Relaxed structures: CaAg2Se2

In CaAg2Se2, one Ag atom in 12 was replaced by Zn or Cd. All runs used one cell of 30 atoms, in which the atoms and the lattice relaxed.

Zn substituting for Ag in CaAg2Se2 (P-3m1), 1 in 12, relaxed in r2SCAN (VASP):
{"group": "P31m", "cell": {"a": 7.509, "c": 14.312}, "sites": [["Ag", "1a", 0, 0, 0.3054], ["Ag", "2b", "1/3", "2/3", 0.3063], ["Ag", "2b", "1/3", "2/3", 0.8067], ["Ag", "3c", 0, 0.3318, 0.1957], ["Ag", "3c", 0, 0.3476, 0.6908], ["Ca", "3c", 0, 0.662, 0.0029], ["Ca", "3c", 0, 0.6679, 0.4995], ["Se", "1a", 0, 0, 0.1113], ["Se", "1a", 0, 0, 0.6264], ["Se", "2b", "1/3", "2/3", 0.1122], ["Se", "2b", "1/3", "2/3", 0.6102], ["Se", "3c", 0, 0.3134, 0.8822], ["Se", "3c", 0, 0.3328, 0.3883], ["Zn", "1a", 0, 0, 0.8077]]}

Zn substituting for Ag in CaAg2Se2 (P-3m1), 1 in 12, relaxed in PBEsol (VASP):
{"group": "P31m", "cell": {"a": 7.436, "c": 13.977}, "sites": [["Ag", "1a", 0, 0, 0.3076], ["Ag", "2b", "1/3", "2/3", 0.3094], ["Ag", "2b", "1/3", "2/3", 0.8093], ["Ag", "3c", 0, 0.3315, 0.1927], ["Ag", "3c", 0, 0.3435, 0.6889], ["Ca", "3c", 0, 0.6608, 0.003], ["Ca", "3c", 0, 0.6676, 0.4993], ["Se", "1a", 0, 0, 0.1119], ["Se", "1a", 0, 0, 0.6239], ["Se", "2b", "1/3", "2/3", 0.1144], ["Se", "2b", "1/3", "2/3", 0.6118], ["Se", "3c", 0, 0.3165, 0.8821], ["Se", "3c", 0, 0.3328, 0.3867], ["Zn", "1a", 0, 0, 0.8088]]}

Zn substituting for Ag in CaAg2Se2 (P-3m1), 1 in 12, relaxed in HSE06 (VASP):
{"group": "P31m", "cell": {"a": 7.561, "c": 14.242}, "sites": [["Ag", "1a", 0, 0, 0.3086], ["Ag", "2b", "1/3", "2/3", 0.3094], ["Ag", "2b", "1/3", "2/3", 0.8096], ["Ag", "3c", 0, 0.332, 0.1928], ["Ag", "3c", 0, 0.345, 0.6881], ["Ca", "3c", 0, 0.6628, 0.0032], ["Ca", "3c", 0, 0.6669, 0.4993], ["Se", "1a", 0, 0, 0.1125], ["Se", "1a", 0, 0, 0.6257], ["Se", "2b", "1/3", "2/3", 0.1129], ["Se", "2b", "1/3", "2/3", 0.6114], ["Se", "3c", 0, 0.3131, 0.8817], ["Se", "3c", 0, 0.3326, 0.3874], ["Zn", "1a", 0, 0, 0.8091]]}

Cd substituting for Ag in CaAg2Se2 (P-3m1), 1 in 12, relaxed in r2SCAN (VASP):
{"group": "P31m", "cell": {"a": 7.511, "c": 14.437}, "sites": [["Ag", "1a", 0, 0, 0.3057], ["Ag", "2b", "1/3", "2/3", 0.3061], ["Ag", "2b", "1/3", "2/3", 0.8035], ["Ag", "3c", 0, 0.3329, 0.1961], ["Ag", "3c", 0, 0.3383, 0.6919], ["Ca", "3c", 0, 0.665, 0.0052], ["Ca", "3c", 0, 0.6651, 0.4973], ["Cd", "1a", 0, 0, 0.8042], ["Se", "1a", 0, 0, 0.1139], ["Se", "1a", 0, 0, 0.6094], ["Se", "2b", "1/3", "2/3", 0.1146], ["Se", "2b", "1/3", "2/3", 0.6113], ["Se", "3c", 0, 0.3326, 0.8884], ["Se", "3c", 0, 0.3329, 0.3865]]}

Cd substituting for Ag in CaAg2Se2 (P-3m1), 1 in 12, relaxed in PBEsol (VASP):
{"group": "P31m", "cell": {"a": 7.441, "c": 14.095}, "sites": [["Ag", "1a", 0, 0, 0.3082], ["Ag", "2b", "1/3", "2/3", 0.3088], ["Ag", "2b", "1/3", "2/3", 0.8058], ["Ag", "3c", 0, 0.3331, 0.1934], ["Ag", "3c", 0, 0.3379, 0.69], ["Ca", "3c", 0, 0.6645, 0.4972], ["Ca", "3c", 0, 0.6652, 0.0053], ["Cd", "1a", 0, 0, 0.8056], ["Se", "1a", 0, 0, 0.1148], ["Se", "1a", 0, 0, 0.6099], ["Se", "2b", "1/3", "2/3", 0.1157], ["Se", "2b", "1/3", "2/3", 0.6123], ["Se", "3c", 0, 0.3327, 0.3855], ["Se", "3c", 0, 0.3343, 0.8874]]}

Cd substituting for Ag in CaAg2Se2 (P-3m1), 1 in 12, relaxed in HSE06 (VASP):
{"group": "P31m", "cell": {"a": 7.568, "c": 14.349}, "sites": [["Ag", "1a", 0, 0, 0.3092], ["Ag", "2b", "1/3", "2/3", 0.3092], ["Ag", "2b", "1/3", "2/3", 0.8069], ["Ag", "3c", 0, 0.3326, 0.1931], ["Ag", "3c", 0, 0.3391, 0.6886], ["Ca", "3c", 0, 0.6649, 0.0052], ["Ca", "3c", 0, 0.6651, 0.4974], ["Cd", "1a", 0, 0, 0.8063], ["Se", "1a", 0, 0, 0.1145], ["Se", "1a", 0, 0, 0.6108], ["Se", "2b", "1/3", "2/3", 0.1152], ["Se", "2b", "1/3", "2/3", 0.612], ["Se", "3c", 0, 0.3318, 0.8873], ["Se", "3c", 0, 0.3331, 0.3858]]}
